Relaxed surfaces of SnI2 (P-3m1)

Miller indices refer to the conventional cell with roughly a = 4.4 Å, c = 6.9 Å. A slab's termination, or an adsorbate's site, needn't be the most stable one. Unless it was free, the lattice is the bulk crystal's, which may come from another functional.

A (0001) slab (4 I and 2 Sn atoms), relaxed in r2SCAN+rVV10:
6
Lattice="4.4289 0 0 -2.2145 3.8356 0 0 0 24.8189" pbc="T T F"
I 2.214 1.279 6.966
Sn 0 0 8.85
I 0 2.557 10.738
I 2.214 1.279 14.08
Sn 0 0 15.968
I 0 2.557 17.853

A (01-13) slab (16 I and 8 Sn atoms), relaxed in r2SCAN+rVV10:
24
Lattice="4.4289 0 0 -2.2145 13.3853 0 0 0 29.8715" pbc="T T F"
I 2.215 2.234 6.912
Sn 2.215 13.339 7.869
I 0 11.452 8.783
I 0 5.502 8.883
Sn 2.215 3.43 9.698
I 0 1.208 10.562
I 2.215 8.699 10.981
Sn 0 6.618 11.929
I 2.215 4.535 12.793
I 0 12.001 13.004
Sn 2.215 9.922 13.903
I 0 7.835 14.846
I 0 1.86 15.025
Sn 0 13.159 15.969
I 2.214 11.079 16.868
I 2.214 5.16 17.078
Sn 0 3.078 17.943
I 2.214 0.996 18.891
I 0 8.487 19.309
Sn 2.214 6.266 20.174
I 0 4.193 20.989
I 2.214 11.629 21.089
Sn 0 9.742 22.003
I 2.214 7.461 22.959

A (10-13) slab (16 I and 8 Sn atoms), relaxed in r2SCAN+rVV10:
24
Lattice="4.4289 0 0 2.2145 13.3853 0 0 0 32.4842" pbc="T T F"
I 4.43 0.351 6.983
I 4.43 10.72 8.888
Sn 2.216 0.297 9.067
I 2.215 7.052 10.836
Sn 2.216 10.366 11.247
I 2.216 13.344 11.541
I 4.43 3.776 12.87
Sn 4.43 6.914 13.075
I 4.43 10.115 13.465
I 2.214 0.483 15.053
Sn 2.215 3.685 15.184
I 2.215 6.821 15.395
I 2.214 10.647 17.089
Sn 4.428 0.397 17.3
I 4.429 3.599 17.431
I 4.428 7.352 19.02
Sn 4.428 10.554 19.409
I 2.214 0.306 19.614
I 2.213 4.124 20.943
Sn 2.213 7.102 21.238
I 2.214 10.416 21.648
Sn 4.428 3.786 23.417
I 4.428 6.748 23.596
I 2.213 3.731 25.501

A (01-12) slab (12 I and 6 Sn atoms), relaxed in r2SCAN+rVV10:
18
Lattice="4.4289 0 0 0 10.2766 0 0 0 28.1022" pbc="T T F"
I 2.214 2.45 7.016
Sn 0 0.007 7.454
I 2.214 8.248 7.953
I 0 5.173 9.576
Sn 2.214 3.007 9.98
I 0 0.646 10.343
I 2.214 7.967 12.259
Sn 0 5.72 12.79
I 2.214 3.538 13.265
I 0 0.501 14.837
Sn 2.214 8.595 15.312
I 0 6.349 15.843
I 2.214 3.393 17.759
Sn 0 1.032 18.122
I 2.214 9.142 18.526
I 0 6.068 20.149
Sn 2.214 4.032 20.649
I 0 1.589 21.086

A (0001) slab (6 I and 3 Sn atoms), relaxed in r2SCAN+rVV10 with the first 3 atoms held:
9
Lattice="4.4289 0 0 -2.2145 3.8356 0 0 0 31.6571" pbc="T T F"
I 2.214 1.279 13.978
Sn 0 0 15.829
I 0 2.557 17.679
I 2.214 1.279 6.874
Sn 0 0 8.759
I 0 2.557 10.647
I 2.214 1.279 21.011
Sn 0 0 22.898
I 0 2.557 24.783
